Relaxed structures from a DFT study of these cases:
- tetrakis(dimethylamido)hafnium adsorbed on a full inhibitor layer of (dimethylamino)trimethylsilane (bound by SiMe3(NMe2) + H* → SiC3H9* + C2H7N; 2.5 per nm²) on a disordered RuO2 layer on Ru(0001), with 3.8 OH per nm² (a model of ruthenium's native oxide)
- the reaction Hf(NMe2)4 → C8H23HfN4* + H* (by C-H scission; Hf(NMe2)4 = tetrakis(dimethylamido)hafnium) at a full inhibitor layer of (dimethylamino)trimethylsilane (bound by SiMe3(NMe2) + H* → SiC3H9* + C2H7N; 2.5 per nm²) on a disordered RuO2 layer on Ru(0001), with 3.8 OH per nm² (a model of ruthenium's native oxide)
- the reaction O-H* + Hf(NMe2)4 → O-Hf(NMe2)3* + HNMe2 (Hf(NMe2)4 = tetrakis(dimethylamido)hafnium) at a full inhibitor layer of (dimethylamino)trimethylsilane (bound by SiMe3(NMe2) + H* → SiC3H9* + C2H7N; 2.5 per nm²) on a disordered RuO2 layer on Ru(0001), with 3.8 OH per nm² (a model of ruthenium's native oxide)
- the reaction O-[C3H9Si]* + Hf(NMe2)4 → O-Hf(NMe2)3* + [C3H9Si]NMe2 (Hf(NMe2)4 = tetrakis(dimethylamido)hafnium) at a full inhibitor layer of (dimethylamino)trimethylsilane (bound by SiMe3(NMe2) + H* → SiC3H9* + C2H7N; 2.5 per nm²) on a disordered RuO2 layer on Ru(0001), with 3.8 OH per nm² (a model of ruthenium's native oxide)
- tetrakis(dimethylamido)hafnium adsorbed on a full inhibitor layer of (dimethylamino)trimethylsilane (bound by SiMe3(NMe2) + H* → SiC3H9* + C2H7N; 2.5 per nm²), less one molecule per cell, on a disordered RuO2 layer on Ru(0001), with 3.8 OH per nm² (a model of ruthenium's native oxide)
- the reaction O-H* + Hf(NMe2)4 → O-Hf(NMe2)3* + HNMe2 (Hf(NMe2)4 = tetrakis(dimethylamido)hafnium) at a full inhibitor layer of (dimethylamino)trimethylsilane (bound by SiMe3(NMe2) + H* → SiC3H9* + C2H7N; 2.5 per nm²), less one molecule per cell, on a disordered RuO2 layer on Ru(0001), with 3.8 OH per nm² (a model of ruthenium's native oxide)
- the reaction O-[C3H9Si]* + Hf(NMe2)4 → O-Hf(NMe2)3* + [C3H9Si]NMe2 (Hf(NMe2)4 = tetrakis(dimethylamido)hafnium) at a full inhibitor layer of (dimethylamino)trimethylsilane (bound by SiMe3(NMe2) + H* → SiC3H9* + C2H7N; 2.5 per nm²), less one molecule per cell, on a disordered RuO2 layer on Ru(0001), with 3.8 OH per nm² (a model of ruthenium's native oxide)

They can include metastable forms and reference structures, such as a clean host or a free molecule. Learned potentials proposed many of the starting structures, and made any amorphous part.

A slab (C17H54HfN4O35Ru91Si3, net moment 2.7 μB), relaxed in r2SCAN+rVV10 with the first 25 atoms held:
205
Lattice="13.485 0 0 -6.7425 11.6784 0 0 0 32.5" pbc="T T F"
Ru 1.348 0.779 6
Ru 4.045 0.779 6
Ru 6.742 0.779 6
Ru 9.439 0.779 6
Ru 12.136 0.779 6
Ru 0 3.114 6
Ru 2.697 3.114 6
Ru 5.394 3.114 6
Ru 8.091 3.114 6
Ru 10.788 3.114 6
Ru -1.349 5.45 6
Ru 1.348 5.45 6
Ru 4.045 5.45 6
Ru 6.742 5.45 6
Ru 9.439 5.45 6
Ru -2.697 7.786 6
Ru 0 7.786 6
Ru 2.697 7.786 6
Ru 5.394 7.786 6
Ru 8.091 7.786 6
Ru -4.046 10.121 6
Ru -1.349 10.121 6
Ru 1.348 10.121 6
Ru 4.045 10.121 6
Ru 6.742 10.121 6
Ru 5.385 1.561 8.033
Ru 1.339 3.899 8.029
Ru 4.033 3.9 8.043
Ru 9.432 3.879 8.013
Ru -2.678 6.225 8.023
Ru -0.015 6.243 8.033
Ru -4.042 8.544 8.037
Ru -1.346 8.567 8.048
Ru 1.354 8.567 8.035
Ru 6.745 8.561 8.019
Ru -5.375 10.918 8.04
Ru -2.702 10.889 8.039
Ru 0.006 1.537 8.069
Ru 8.097 1.547 8.065
Ru 10.783 1.545 8.075
Ru 2.666 1.567 8.078
Ru -1.359 3.894 8.058
Ru 6.743 3.88 8.061
Ru 2.729 6.234 8.053
Ru 5.409 6.206 8.071
Ru 8.073 6.236 8.051
Ru 4.071 8.59 8.063
Ru 0.002 10.894 8.057
Ru 2.714 10.888 8.102
Ru 5.395 10.914 8.07
Ru 9.437 5.418 10.029
Ru 1.348 5.526 10.035
Ru 6.678 0.753 10.113
Ru 4.034 0.87 10.105
Ru 5.378 3.088 10.112
Ru 8.095 3.057 10.111
Ru 10.743 3.095 10.059
Ru -0.031 3.187 10.078
Ru 2.603 3.17 10.149
Ru 6.773 5.358 10.142
Ru -2.688 7.736 10.086
Ru 5.428 7.693 10.133
Ru -0.012 7.796 10.11
Ru 2.773 7.792 10.097
Ru 8.168 7.777 10.119
Ru -3.995 10.062 10.101
Ru -1.301 10.123 10.146
Ru 6.825 10.267 10.073
Ru 1.307 0.834 10.228
Ru 12.16 0.808 10.189
Ru 9.433 0.851 10.196
Ru -1.297 5.438 10.168
Ru 4.101 5.452 10.159
Ru 1.251 10.027 10.15
Ru 4.261 10.049 10.279
O 2.615 10.775 11.381
O -0.559 4.266 11.773
O -2.722 9.876 11.794
O 8.86 2.16 11.938
O 9.495 5.099 11.942
O 6.557 0.559 12.036
O 3.983 1.288 11.987
O 1.208 6.085 12.014
O 5.692 7.387 12.029
O 2.237 3.467 12.127
O 8.458 7.654 12.115
O 2.993 7.968 12.064
O 11.877 1.084 12.218
Ru 6.824 8.918 12.238
O 5.078 9.938 12.216
O 1.285 1 12.272
O 6.88 4.797 12.266
Ru -3.926 11.488 12.342
Ru 4.105 3.25 12.361
O 4.155 5.282 12.416
Ru 6.508 11.345 12.404
Ru 6.843 2.455 12.456
Ru -2.999 8.037 12.624
Ru -2.154 5.498 12.687
Ru -0.249 7.496 12.654
Ru 1.705 9.404 12.676
Ru -0.817 10.433 12.785
O -5.404 10.249 12.931
Ru 0.854 4.558 13.182
Ru 8.248 5.862 13.234
O 10.99 3.665 13.26
Ru 2.681 6.476 13.263
Ru 5.792 5.992 13.459
O 5.341 2.749 13.562
O -1.418 8.688 13.578
Ru 9.301 2.786 13.746
Ru 12.05 2.092 13.826
O -0.56 5.841 13.773
O -3.392 6.522 13.805
O 1.31 7.851 13.811
O 0.743 10.573 13.804
O -2.455 11.193 13.864
O 0.094 3.032 14.048
H 7.725 0.751 14.095
O 7.645 1.72 14.229
O 8.403 4.284 14.334
O 7.148 7.053 14.303
H 3.864 9.612 14.346
O 12.817 0.269 14.437
O 4.315 7.041 14.397
H 3.126 11.234 14.493
O 2.219 5.037 14.682
O 10.519 1.992 14.907
H 6.411 4.159 14.933
O 5.691 4.811 14.956
C 3.664 10.449 15.027
H -4.468 9.059 15.086
H 4.255 6.696 15.299
H 6.585 8.936 15.352
H 1.958 0.626 15.469
Si -2.761 10.864 15.474
H -2.914 8.393 15.626
Si 5.316 11.085 15.649
C -3.612 9.224 15.745
H 3.427 1.548 15.814
H 3.022 10.09 15.837
C 2.907 0.607 16.017
H -0.228 6.609 16.001
H 9.914 5.243 16.128
H -0.575 9.902 16.075
H -0.498 11.666 16.115
H 6.218 2.29 16.159
H -2.039 4.361 16.152
C 6.368 9.644 16.153
Si 1.878 5.311 16.305
H 1.141 7.674 16.301
C -1.122 10.806 16.356
H 0.283 3.428 16.53
H 7.796 5.573 16.522
C 0.69 6.719 16.578
H 7.316 9.984 16.575
H 8.422 1.119 16.702
C -2.701 5.014 16.744
H 1.935 2.901 16.819
H 4.33 5.196 16.807
H -3.995 9.182 16.771
H -2.15 5.95 16.914
H 6.39 6.55 16.858
H 5.84 9.087 16.935
H 11.27 1.37 17.004
C 1.229 3.713 16.992
H 8.009 7.263 17.003
H 2.675 0.563 17.085
H 3.694 6.825 17.15
C 11.924 0.512 17.152
C 6.179 2.608 17.21
C 3.471 5.752 17.189
C 7.416 6.359 17.191
H 5.688 3.58 17.256
H 12.921 0.875 17.417
H -1.278 10.786 17.439
H 0.431 6.76 17.642
C 8.22 1.43 17.738
H 5.556 1.877 17.747
N 7.501 2.688 17.787
N 10.409 4.391 17.992
H 4.804 11.613 18.002
H 1.072 3.808 18.07
H 7.654 0.623 18.225
H 9.19 1.516 18.243
H -1.319 3.255 18.244
H 3.359 5.508 18.25
N 7.466 5.935 18.58
Hf 8.475 4.2 18.737
C -1.918 4.011 18.768
H -1.255 4.874 18.945
H 5.82 7.075 19.232
H 7.388 7.871 19.416
C 6.878 6.898 19.476
H 11.273 3.598 19.735
H 6.932 6.547 20.508
N 8.654 3.675 20.676
H 7.875 1.738 20.756
H 9.517 5.584 20.897
C 8.344 2.473 21.412
C 9.28 4.694 21.496
H 9.248 2.017 21.844
H 10.224 4.343 21.941
H 7.653 2.673 22.243
H 8.626 5.02 22.317

A slab (C17H54HfN4O35Ru91Si3, net moment 4.2 μB), relaxed in r2SCAN+rVV10 with the first 25 atoms held:
205
Lattice="13.485 0 0 -6.7425 11.6784 0 0 0 32.5" pbc="T T F"
Ru 1.348 0.779 6
Ru 4.045 0.779 6
Ru 6.742 0.779 6
Ru 9.439 0.779 6
Ru 12.136 0.779 6
Ru 0 3.114 6
Ru 2.697 3.114 6
Ru 5.394 3.114 6
Ru 8.091 3.114 6
Ru 10.788 3.114 6
Ru -1.349 5.45 6
Ru 1.348 5.45 6
Ru 4.045 5.45 6
Ru 6.742 5.45 6
Ru 9.439 5.45 6
Ru -2.697 7.786 6
Ru 0 7.786 6
Ru 2.697 7.786 6
Ru 5.394 7.786 6
Ru 8.091 7.786 6
Ru -4.046 10.121 6
Ru -1.349 10.121 6
Ru 1.348 10.121 6
Ru 4.045 10.121 6
Ru 6.742 10.121 6
Ru 5.386 1.563 8.026
Ru 1.339 3.898 8.03
Ru 4.032 3.901 8.045
Ru 6.736 3.884 8.044
Ru 9.428 3.884 8.026
Ru -2.677 6.219 8.034
Ru -0.022 6.24 8.038
Ru -4.041 8.542 8.029
Ru -1.343 8.568 8.038
Ru 1.36 8.568 8.031
Ru 6.743 8.553 8.013
Ru -5.373 10.918 8.033
Ru -2.703 10.89 8.034
Ru 0.012 1.538 8.069
Ru 8.1 1.55 8.073
Ru 10.779 1.543 8.08
Ru 2.668 1.565 8.077
Ru -1.357 3.899 8.061
Ru 2.729 6.236 8.053
Ru 5.41 6.211 8.077
Ru 8.079 6.23 8.059
Ru 4.074 8.59 8.069
Ru 0.002 10.895 8.052
Ru 2.718 10.889 8.103
Ru 5.389 10.911 8.064
Ru 1.349 5.523 10.032
Ru 6.682 0.755 10.1
Ru 4.041 0.876 10.107
Ru 8.111 3.046 10.135
Ru 5.367 3.092 10.107
Ru 10.744 3.098 10.063
Ru -0.029 3.181 10.077
Ru 2.612 3.172 10.141
Ru 6.772 5.36 10.146
Ru 9.436 5.414 10.059
Ru -2.683 7.741 10.073
Ru 5.43 7.7 10.147
Ru -0.004 7.804 10.099
Ru 2.777 7.788 10.101
Ru 8.17 7.781 10.107
Ru 1.255 10.033 10.143
Ru -3.993 10.06 10.091
Ru -1.301 10.121 10.141
Ru 6.828 10.248 10.052
Ru 12.17 0.818 10.165
Ru 9.421 0.869 10.226
Ru -1.304 5.437 10.217
Ru 4.098 5.453 10.16
Ru 1.31 0.831 10.256
Ru 4.257 10.055 10.28
O 2.621 10.774 11.38
O -0.626 4.191 11.801
O -2.693 9.87 11.779
O 8.802 2.321 11.895
O 6.577 0.623 12.027
O 3.992 1.327 11.981
O 9.462 5.051 11.987
O 1.197 6.052 12
O 12.042 1.144 12.14
O 2.251 3.486 12.139
O 5.675 7.397 12.059
O 8.485 7.671 12.093
O 2.996 7.923 12.078
Ru 6.841 8.92 12.243
O 5.112 9.982 12.22
O 1.334 1.04 12.278
O 6.849 4.85 12.284
Ru 6.575 11.372 12.346
Ru -3.893 11.498 12.304
Ru 4.12 3.263 12.387
Ru 6.838 2.516 12.476
O 4.144 5.285 12.472
Ru -0.249 7.474 12.609
Ru -2.966 8.023 12.6
Ru 1.72 9.378 12.645
Ru -2.202 5.398 12.739
Ru -0.772 10.454 12.749
O -5.357 10.246 12.899
Ru 0.826 4.526 13.188
Ru 8.217 5.936 13.204
Ru 2.642 6.463 13.285
Ru 5.767 6.024 13.499
O -1.382 8.7 13.527
O 5.348 2.811 13.616
O 10.939 3.668 13.675
O -0.572 5.834 13.716
O -3.41 6.542 13.79
O 1.277 7.851 13.813
O 0.808 10.598 13.752
O -2.361 11.263 13.79
Ru 12.082 2.027 13.916
H 7.73 0.763 14.101
O 10.354 1.323 14.143
Ru 9.212 2.815 14.12
O 0.121 3.048 14.083
O 7.564 1.722 14.255
O 7.14 7.15 14.283
O 12.929 0.247 14.394
O 4.254 7.027 14.439
O 8.276 4.484 14.488
O 2.075 5.095 14.758
H 4.31 9.301 14.825
H 3.4 10.808 15.004
H 1.936 0.59 15.125
O 5.823 4.956 15.091
H 4.169 6.611 15.309
H -3.843 9.034 15.3
H 3.203 1.777 15.394
H 7.222 9.028 15.413
Si -2.59 11.189 15.43
C 4.143 10.163 15.476
C 2.832 0.8 15.717
Si 5.762 11.05 15.746
H -2.198 8.825 15.902
C -3.076 9.472 15.942
H -0.237 10.771 15.912
H -1.058 5.333 15.989
H -0.478 6.996 15.968
H 8.792 7.042 15.954
H 6.174 0.825 16.087
C 7.137 9.867 16.102
H -5.413 10.421 16.086
N 9.244 2.883 16.161
H 11.377 2.997 16.184
H 10.52 4.55 16.165
H 9.922 0.876 16.299
Si 1.425 5.409 16.28
H 6.014 7.313 16.315
C -0.964 11.505 16.272
H 4.647 3.204 16.448
Hf 7.273 4.422 16.395
C -0.33 6.015 16.421
H 2.372 7.681 16.424
H 3.732 9.793 16.421
H 8.189 1.114 16.583
C 10.49 3.538 16.556
C 9.177 1.538 16.739
H 0.878 3.068 16.683
H 2.526 0.883 16.763
H -3.196 6.703 16.836
C 9.196 6.792 16.935
H -3.46 9.463 16.964
C 2.405 6.795 17.064
H 7.018 9.474 17.114
C 12.523 0.497 17.246
H 11.868 1.363 17.223
C 1.5 3.798 17.207
H 2.502 3.381 17.275
H 4.864 5.419 17.283
H 3.444 6.582 17.3
H -1.073 11.357 17.35
H 0.06 0.851 17.405
H 4.676 1.749 17.441
C 4.985 2.797 17.406
C 5.918 7.167 17.389
N 8.6 5.59 17.457
H -0.532 6.097 17.497
N 6.42 2.942 17.552
H 10.57 3.567 17.647
H 9.008 7.652 17.597
N 5.731 5.747 17.701
H 9.372 1.6 17.813
H 5.102 7.791 17.774
H 6.848 7.482 17.855
H 1.918 7.057 18.008
H 5.5 11.579 18.121
H 4.433 3.304 18.218
H 1.103 3.917 18.219
H 6.802 1.161 18.638
C 6.871 2.254 18.738
C 9.051 5.353 18.804
H 10.15 5.277 18.86
H 7.906 2.496 18.975
H 8.629 4.435 19.221
C 5.65 5.573 19.155
H 5.53 4.524 19.408
H 8.774 6.181 19.479
H 6.263 2.528 19.617
H 6.574 5.936 19.6
H 4.816 6.147 19.576

A slab (C15H47HfN3O35Ru91Si3, net moment 4 μB), relaxed in r2SCAN+rVV10 with the first 25 atoms held:
195
Lattice="13.485 0 0 -6.7425 11.6784 0 0 0 32.5" pbc="T T F"
Ru 1.348 0.779 6
Ru 4.045 0.779 6
Ru 6.742 0.779 6
Ru 9.439 0.779 6
Ru 12.136 0.779 6
Ru 0 3.114 6
Ru 2.697 3.114 6
Ru 5.394 3.114 6
Ru 8.091 3.114 6
Ru 10.788 3.114 6
Ru -1.349 5.45 6
Ru 1.348 5.45 6
Ru 4.045 5.45 6
Ru 6.742 5.45 6
Ru 9.439 5.45 6
Ru -2.697 7.786 6
Ru 0 7.786 6
Ru 2.697 7.786 6
Ru 5.394 7.786 6
Ru 8.091 7.786 6
Ru -4.046 10.121 6
Ru -1.349 10.121 6
Ru 1.348 10.121 6
Ru 4.045 10.121 6
Ru 6.742 10.121 6
Ru 5.386 1.561 8.029
Ru 1.337 3.899 8.032
Ru 4.033 3.899 8.043
Ru 6.739 3.881 8.044
Ru 9.429 3.882 8.025
Ru -2.674 6.218 8.034
Ru -0.023 6.239 8.042
Ru -4.04 8.543 8.026
Ru -1.342 8.568 8.041
Ru 1.356 8.568 8.031
Ru 6.744 8.556 8.011
Ru -5.373 10.919 8.033
Ru -2.702 10.89 8.036
Ru 0.011 1.539 8.072
Ru 10.779 1.542 8.081
Ru 2.667 1.563 8.078
Ru 8.1 1.55 8.076
Ru -1.357 3.901 8.065
Ru 2.726 6.233 8.051
Ru 5.407 6.21 8.068
Ru 8.08 6.232 8.053
Ru 4.071 8.592 8.063
Ru 0.001 10.894 8.054
Ru 2.715 10.89 8.101
Ru 5.389 10.913 8.062
Ru 1.348 5.522 10.037
Ru 6.825 10.25 10.049
Ru 6.68 0.752 10.108
Ru 4.04 0.873 10.112
Ru 8.112 3.043 10.144
Ru 5.37 3.089 10.107
Ru 10.743 3.096 10.065
Ru -0.03 3.183 10.084
Ru 2.611 3.169 10.14
Ru 6.772 5.362 10.133
Ru 9.441 5.411 10.052
Ru -2.683 7.74 10.072
Ru 5.43 7.703 10.126
Ru -0.006 7.801 10.107
Ru 2.773 7.79 10.091
Ru 8.173 7.783 10.101
Ru 1.253 10.029 10.147
Ru -3.995 10.063 10.09
Ru -1.303 10.119 10.148
Ru 12.167 0.816 10.171
Ru 9.422 0.865 10.227
Ru -1.306 5.437 10.241
Ru 4.095 5.454 10.153
Ru 1.308 0.83 10.259
Ru 4.253 10.056 10.277
O 2.612 10.775 11.386
O -0.616 4.192 11.821
O -2.694 9.856 11.785
O 8.82 2.296 11.914
O 6.57 0.602 12.037
O 3.998 1.313 11.991
O 9.498 5.042 11.977
O 1.204 6.041 12.013
O 5.676 7.413 12.032
O 12.002 1.125 12.148
O 2.254 3.481 12.134
O 8.5 7.694 12.083
O 2.976 7.949 12.062
O 6.842 4.867 12.221
Ru 6.846 8.929 12.234
O 5.111 9.977 12.208
O 1.333 1.033 12.283
Ru 6.563 11.374 12.346
Ru -3.896 11.488 12.313
Ru 4.12 3.261 12.373
O 4.138 5.295 12.421
Ru 6.849 2.488 12.461
Ru -0.246 7.442 12.625
Ru -2.952 8.004 12.603
Ru 1.696 9.393 12.662
Ru -2.178 5.383 12.773
Ru -0.798 10.458 12.776
O -5.365 10.251 12.906
Ru 8.215 5.939 13.148
Ru 0.853 4.517 13.206
Ru 2.663 6.477 13.273
Ru 5.756 6.043 13.439
O -1.376 8.687 13.531
O 5.358 2.801 13.589
O 10.987 3.643 13.717
O -0.552 5.812 13.78
O -3.418 6.526 13.793
O 1.283 7.855 13.806
O 0.77 10.594 13.788
O -2.425 11.217 13.834
Ru 12.14 1.995 13.941
Ru 9.256 2.792 14.132
O 0.175 3.013 14.07
H 7.675 0.783 14.189
O 10.426 1.339 14.3
O 7.559 1.755 14.289
O 7.152 7.114 14.253
O 12.905 0.161 14.4
O 8.256 4.443 14.353
O 4.29 7.088 14.383
H 4.054 9.468 14.546
O 2.18 5.054 14.714
O 5.725 4.922 14.981
H 3.155 10.923 15.024
H 1.71 0.192 15.222
H 4.258 6.743 15.287
H -4.02 8.912 15.282
H 6.942 8.899 15.349
C 3.908 10.206 15.342
H 2.844 1.526 15.395
Si -2.724 11.034 15.461
Si 5.572 10.974 15.707
C 2.601 0.526 15.762
H -2.358 8.608 15.816
C -3.204 9.291 15.906
H 0.54 7.547 16.034
H -0.361 10.744 16.038
H 5.938 0.78 16.146
Hf 7.133 4.215 16.148
H 10.343 4.721 16.135
H 9.068 6.52 16.097
N 9.144 2.984 16.177
H -0.616 6.224 16.181
C 6.728 9.598 16.158
H 3.536 9.668 16.22
H 4.201 3.146 16.32
Si 1.721 5.364 16.306
C -1.143 11.441 16.355
H 9.868 1.018 16.545
H 11.233 3.248 16.531
C 0.344 6.599 16.538
H 7.671 9.98 16.547
H 0.215 3.444 16.6
H 8.112 1.209 16.655
C 10.281 3.774 16.669
H 2.338 0.602 16.82
C 9.069 1.687 16.862
H 1.866 2.938 16.923
H 4.158 5.565 16.927
H -3.555 9.261 16.942
H 11.887 1.423 17.026
H 3.32 7.139 17.004
H 6.247 9.015 16.953
C 1.158 3.754 17.055
C 8.66 6.68 17.097
H 8.242 7.691 17.113
C 12.365 0.458 17.177
C 3.222 6.063 17.189
C 4.559 2.849 17.308
H -0.072 0.648 17.424
N 5.972 3.117 17.431
N 7.645 5.701 17.431
H -1.27 11.33 17.436
H 4.329 1.787 17.452
H 0.261 6.795 17.613
H 10.154 3.975 17.739
H 9.496 6.651 17.814
H 9.156 1.844 17.941
H 5.152 11.669 18.048
H 3.986 3.406 18.065
H 0.985 3.891 18.127
H 3.082 5.951 18.268
C 6.479 2.667 18.71
C 7.013 6.026 18.692
H 6.581 7.037 18.663
H 6.491 1.57 18.787
H 7.497 3.028 18.882
H 6.213 5.323 18.92
H 5.857 3.045 19.536
H 7.739 6.012 19.52

A slab (C17H54HfN4O35Ru91Si3, net moment 4.8 μB), relaxed in r2SCAN+rVV10 with the first 25 atoms held:
205
Lattice="13.485 0 0 -6.7425 11.6784 0 0 0 32.5" pbc="T T F"
Ru 1.348 0.779 6
Ru 4.045 0.779 6
Ru 6.742 0.779 6
Ru 9.439 0.779 6
Ru 12.136 0.779 6
Ru 0 3.114 6
Ru 2.697 3.114 6
Ru 5.394 3.114 6
Ru 8.091 3.114 6
Ru 10.788 3.114 6
Ru -1.349 5.45 6
Ru 1.348 5.45 6
Ru 4.045 5.45 6
Ru 6.742 5.45 6
Ru 9.439 5.45 6
Ru -2.697 7.786 6
Ru 0 7.786 6
Ru 2.697 7.786 6
Ru 5.394 7.786 6
Ru 8.091 7.786 6
Ru -4.046 10.121 6
Ru -1.349 10.121 6
Ru 1.348 10.121 6
Ru 4.045 10.121 6
Ru 6.742 10.121 6
Ru 10.796 1.543 8.042
Ru 5.383 1.558 8.026
Ru -1.351 3.899 8.04
Ru 1.336 3.906 8.029
Ru 4.028 3.907 8.041
Ru 9.431 3.884 8.005
Ru -2.685 6.231 8.024
Ru -0.016 6.247 8.034
Ru -4.046 8.545 8.047
Ru -1.35 8.57 8.047
Ru 1.357 8.57 8.043
Ru 6.743 8.554 8.03
Ru -5.377 10.922 8.036
Ru -2.704 10.895 8.038
Ru 0.01 1.543 8.064
Ru 2.669 1.569 8.076
Ru 8.094 1.55 8.057
Ru 6.746 3.888 8.055
Ru 2.733 6.24 8.063
Ru 5.408 6.211 8.097
Ru 8.072 6.238 8.062
Ru 4.082 8.583 8.078
Ru 0.001 10.891 8.06
Ru 2.708 10.865 8.073
Ru 5.396 10.918 8.066
Ru 10.716 3.054 10.04
Ru 9.441 5.438 10.036
Ru 1.343 5.536 10.04
Ru 6.683 0.763 10.097
Ru 9.457 0.828 10.131
Ru 4.034 0.893 10.116
Ru 5.425 3.082 10.094
Ru 8.116 3.054 10.146
Ru -0.048 3.199 10.074
Ru 2.579 3.179 10.134
Ru -1.305 5.444 10.146
Ru -2.695 7.746 10.098
Ru -0.014 7.801 10.108
Ru 2.777 7.795 10.118
Ru 8.161 7.775 10.147
Ru -3.997 10.073 10.103
Ru -1.302 10.14 10.149
Ru 6.825 10.257 10.056
Ru 1.313 0.847 10.233
Ru 12.179 0.819 10.174
Ru 6.776 5.366 10.159
Ru 4.107 5.462 10.193
Ru 5.426 7.692 10.203
Ru 1.248 10.035 10.158
Ru 4.254 10.066 10.273
O 2.601 10.798 11.372
O 9.471 2.315 11.6
O -0.592 4.343 11.764
O -2.764 9.928 11.797
O 9.483 5.16 11.942
O 6.528 0.72 12.026
O 3.979 1.384 11.992
O 1.202 6.155 12.015
O 2.22 3.542 12.115
O 5.697 7.407 12.149
O 2.981 8.016 12.095
O 11.919 1.143 12.179
O 8.396 7.646 12.203
Ru 6.809 8.957 12.239
O 5.085 9.991 12.192
O 1.284 1.069 12.265
Ru 4.101 3.349 12.321
O 6.848 4.882 12.335
Ru -3.923 11.565 12.327
Ru 6.667 2.647 12.413
Ru 6.525 11.399 12.372
O 4.173 5.358 12.48
Ru -3.046 8.102 12.627
Ru -2.157 5.581 12.675
Ru -0.264 7.581 12.656
Ru 1.682 9.466 12.708
Ru -0.867 10.511 12.748
O -5.393 10.29 12.891
Ru 0.829 4.621 13.166
O 10.992 3.797 13.343
Ru 8.266 5.89 13.302
Ru 2.656 6.525 13.293
Ru 9.275 2.871 13.497
Ru 5.808 6.054 13.583
O -1.458 8.766 13.558
O 5.273 2.932 13.681
Ru 12.013 2.152 13.793
O -0.575 5.919 13.765
O -3.395 6.596 13.84
O 1.28 7.911 13.835
O 0.672 10.666 13.774
H 3.193 11.261 13.793
H 7.712 0.86 13.909
O -2.485 11.299 13.853
O 7.657 1.833 14.038
O 0.091 3.062 13.975
H 3.641 9.554 14.182
O 12.743 0.316 14.395
O 8.481 4.31 14.524
O 4.274 7.029 14.518
C 3.439 10.556 14.586
O 10.377 1.879 14.674
O 2.162 5.039 14.702
O 7.307 6.72 14.829
H 5.431 3.978 14.999
H 6.371 9.005 15.076
H 3.344 2.179 15.323
O 5.772 4.854 15.257
H 2.621 10.52 15.308
H 4.159 6.559 15.357
Si 5.037 11.109 15.412
H -5.197 11.461 15.445
H -2.737 5.242 15.469
H -4.553 9.818 15.473
Si -2.726 11.486 15.486
C 5.912 9.564 15.895
C -4.418 10.823 15.873
C 4.004 1.605 15.981
H 4.992 2.065 15.953
H -0.385 6.636 16.003
H 11.336 3.704 16.107
H -1.412 9.49 16.084
H -0.386 10.921 16.077
Hf 7.701 4.906 16.287
Si 1.673 5.242 16.291
H -3.41 7.248 16.251
H 1.031 7.635 16.307
H 5.143 8.919 16.324
C -2.608 4.669 16.384
H 7.949 8.133 16.448
C -1.373 10.547 16.358
H -0.069 3.477 16.454
H 8.364 2.105 16.583
C 0.542 6.695 16.573
H 6.669 9.764 16.65
H 1.535 2.797 16.691
H 10.679 1.121 16.882
C 0.904 3.661 16.905
H 5.847 7.174 16.918
C 11.467 0.379 16.991
H 6.81 1.367 16.973
H 3.608 1.684 16.998
H 4.058 4.985 16.972
H -1.87 5.185 17.016
H -4.569 10.784 16.957
N 9.633 4.473 17.084
N -3.666 7.695 17.12
H 12.38 0.888 17.313
C 7.556 2.093 17.318
C 3.21 5.588 17.299
H 3.488 6.647 17.257
C 8.45 7.848 17.367
H -1.479 10.633 17.443
N 6.966 3.416 17.48
H 0.299 6.727 17.641
H -1.731 8.017 17.809
H 4.434 11.36 17.783
N 7.643 6.638 17.866
C 6.231 7.05 17.928
H 0.768 3.729 17.989
H 8.295 8.625 18.13
H 10.401 2.829 18.166
C -2.688 7.647 18.178
H 7.966 1.72 18.269
H 5.167 2.632 18.274
C 9.92 3.804 18.334
H 3.01 5.361 18.351
H 5.65 6.293 18.449
C 5.941 3.379 18.494
H 6.123 8.001 18.464
H 5.438 4.34 18.597
H -2.516 6.649 18.603
H 9.017 3.642 18.919
H 10.633 4.386 18.944
H -3.012 8.308 18.986
H 9.119 6.011 19.226
C 8.072 6.281 19.228
H 6.37 3.115 19.476
H 7.488 5.434 19.588
H 7.913 7.134 19.901
